Relaxed structures: Fm-3m Th(100) on Fm-3m Cu(100)

1 cell of Th(100) on 2 of Cu(100), with [01-1] along [001]; the film is strained by +0.5% and +0.5% in the plane and −0.4% along its normal. The learned potential PET-MAD placed the film on the substrate, for up to three pairs of terminations. DFT then relaxed up to 6 Å on each side of the interface, with the rest of the substrate held and the rest of the film rigid, and the same atoms of each slab alone.

The interface (Cu14Th5), relaxed in r2SCAN+rVV10:
19
Lattice="2.5239 2.5239 0 -2.5239 2.5239 0 0 0 35.84" pbc="T T F"
Cu 0 2.523 6.782
Cu 0 5.047 6.782
Cu -1.263 3.784 8.5
Cu 1.261 3.784 8.5
Cu 0.001 0.001 10.277
Cu 0.001 2.525 10.277
Cu -1.262 1.262 12.031
Cu 1.262 1.262 12.031
Cu -2.523 2.523 13.792
Cu 0.001 2.524 13.792
Cu -1.26 1.262 15.56
Cu -1.261 3.786 15.556
Cu -2.522 2.522 17.33
Cu 0.002 2.525 17.33
Th -1.237 1.257 19.757
Th -1.237 3.781 22.309
Th -1.234 1.256 24.789
Th -1.235 3.784 27.11
Th -1.241 1.264 29.405

The strained slab of Fm-3m Th(100) alone (Th5), relaxed in r2SCAN+rVV10:
5
Lattice="2.5239 2.5239 0 -2.5239 2.5239 0 0 0 22.4" pbc="T T F"
Th -1.224 1.252 6.424
Th -1.225 3.777 8.78
Th -1.224 1.251 11.207
Th -1.225 3.78 13.528
Th -1.232 1.259 15.822
